Relaxed structures from a DFT study of gaseous WHF4; name: tetrafluorohydridotungsten

They can include metastable forms and fragments. An ion may have rearranged or come apart. Learned potentials proposed many of the starting structures.

The neutral form of WHF4 (4 F, 1 H and 1 W atoms, doublet), relaxed in ωB97X-D3(BJ):
6
pbc="F F F"
W 0.042 0.023 0.061
H -0.86 -0.452 -1.265
F -0.646 -1.418 1.077
F 1.657 -0.812 -0.005
F 0.757 1.475 -0.92
F -0.949 1.185 1.052

The cation of WHF4 (4 F, 1 H and 1 W atoms, charge +1, singlet), relaxed in ωB97X-D3(BJ):
6
pbc="F F F"
W 0.091 0.004 0.089
H -1.103 -0.047 -1.076
F -0.962 -1.296 0.752
F 1.489 -1.065 -0.174
F 0.672 1.282 -1.037
F -0.187 1.122 1.446

The anion of WHF4 (4 F, 1 H and 1 W atoms, charge -1, triplet), relaxed in ωB97X-D3(BJ):
6
pbc="F F F"
W 0.074 0.043 0.11
H -0.82 -0.475 -1.217
F -0.518 -1.354 1.326
F 1.67 -1.003 -0.271
F 0.892 1.57 -0.775
F -1.298 1.219 0.827
